Relaxed surfaces of Au3W9C8 (P-6m2)

Miller indices refer to the conventional cell with roughly a = 2.9 Å, c = 32.1 Å. A slab's termination, or an adsorbate's site, needn't be the most stable one. Unless it was free, the lattice is the bulk crystal's, which may come from another functional.

A (0001) slab with Au3 beyond the crystal's formula (Au6C8W9), relaxed in r2SCAN:
23
Lattice="2.9105 0 0 -1.4553 2.5206 0 0 0 51.6283" pbc="T T F"
Au 1.455 0.84 7.421
Au 0 0 9.864
Au 1.455 0.84 12.247
W 0 1.68 14.499
C 1.455 0.84 15.854
W 0 1.68 17.307
C 1.455 0.84 18.707
W 0 1.68 20.145
C 1.455 0.84 21.551
W 0 1.68 22.98
C 1.455 0.84 24.394
W 0 1.68 25.814
C 1.455 0.84 27.234
W 0 1.68 28.649
C 1.455 0.84 30.077
W 0 1.68 31.484
C 1.455 0.84 32.921
W 0 1.68 34.321
C 1.455 0.84 35.774
W 0 1.68 37.13
Au 1.455 0.84 39.381
Au 0 0 41.765
Au 1.455 0.84 44.207

A (0001) slab with Au beyond the crystal's formula (Au4C8W9), relaxed in r2SCAN:
21
Lattice="2.9105 0 0 -1.4553 2.5206 0 0 0 46.7651" pbc="T T F"
Au 0 0 7.447
Au 1.455 0.84 9.826
W 0 1.68 12.075
C 1.455 0.84 13.43
W 0 1.68 14.882
C 1.455 0.84 16.28
W 0 1.68 17.717
C 1.455 0.84 19.122
W 0 1.68 20.55
C 1.455 0.84 21.963
W 0 1.68 23.383
C 1.455 0.84 24.802
W 0 1.68 26.215
C 1.455 0.84 27.643
W 0 1.68 29.048
C 1.455 0.84 30.485
W 0 1.68 31.883
C 1.455 0.84 33.335
W 0 1.68 34.69
Au 1.455 0.84 36.939
Au 0 0 39.318
